Relaxed point defects in TbAu2TlAs2 (P63/mmc)

Each is one defect in a periodic cell, named by the atoms that it adds and removes. Nearby atoms may have rearranged, and its site needn't be the most stable one. Unless it was free, the lattice is the bulk crystal's, which may come from another functional.

One Tb vacancy (As28Au28Tb13Tl14), relaxed in r2SCAN:
83
Lattice="-8.7462 -7.5744 0 10.9327 -3.7872 0 0 0 17.5475" pbc="T T T"
Tl 0.039 -7.617 0.016
Tl -2.19 -3.796 0.021
Tl 6.59 -3.778 0.015
Tl 2.136 -3.737 0.012
Tl 10.857 -3.838 0.089
As -0.007 -2.548 2.348
As 0.035 -10.138 2.359
As -2.216 -6.305 2.381
As 2.207 -6.317 2.376
As 6.548 -6.309 2.377
As 4.367 -2.453 2.375
Au -2.111 -8.859 2.491
Au 0.002 -5.076 2.556
Au 8.757 -5.074 2.634
Au 4.383 -4.953 2.562
Au 2.153 -8.833 2.739
Au -4.421 -5.053 2.735
Au 2.137 -1.287 2.744
As -6.619 -6.344 3.122
Tb -4.171 -7.694 4.387
Tb -0.044 -7.569 4.387
Tb 4.356 -7.336 4.387
Tb -2.119 -3.763 4.387
Tb 2.143 -3.82 4.387
Tb 6.624 -3.76 4.387
As -6.619 -6.344 5.653
Au 2.153 -8.833 6.036
Au -4.421 -5.053 6.04
Au 2.137 -1.287 6.031
Au 8.757 -5.074 6.141
Au 0.002 -5.076 6.218
Au 4.383 -4.953 6.213
Au -2.111 -8.859 6.283
As 0.035 -10.138 6.416
As -2.216 -6.305 6.394
As 2.207 -6.317 6.398
As 6.548 -6.309 6.398
As -0.007 -2.548 6.427
As 4.367 -2.453 6.399
Tl 10.857 -3.838 8.686
Tl -4.327 -7.598 8.804
Tl 0.039 -7.617 8.759
Tl 4.39 -7.488 8.796
Tl -2.19 -3.796 8.754
Tl 6.59 -3.778 8.76
Tl 2.136 -3.737 8.763
As -2.206 -8.833 11.132
As 2.182 -8.837 11.133
As 4.375 -5.066 11.134
As -4.376 -5.047 11.145
As -0.004 -5.048 11.139
As 8.756 -5.035 11.12
As 2.181 -1.262 11.139
Au -0.011 -10.088 11.404
Au -6.565 -6.311 11.403
Au -2.19 -6.313 11.399
Au 2.183 -6.313 11.405
Au 6.575 -6.307 11.407
Au -0.006 -2.523 11.409
Au 4.361 -2.538 11.398
Tb 2.186 -11.35 13.161
Tb -4.386 -7.576 13.161
Tb 0.002 -7.565 13.161
Tb 4.376 -7.578 13.161
Tb -2.187 -3.801 13.161
Tb 2.176 -3.786 13.161
Tb 6.551 -3.785 13.161
Au -0.011 -10.088 14.918
Au -6.565 -6.311 14.919
Au -2.19 -6.313 14.924
Au 2.183 -6.313 14.917
Au 6.575 -6.307 14.915
Au -0.006 -2.523 14.913
Au 4.361 -2.538 14.924
As -2.206 -8.833 15.19
As 2.182 -8.837 15.189
As 4.375 -5.066 15.188
As -4.376 -5.047 15.177
As -0.004 -5.048 15.183
As 8.756 -5.035 15.202
As 2.181 -1.262 15.184
Tl -4.327 -7.598 17.518
Tl 4.39 -7.488 17.526
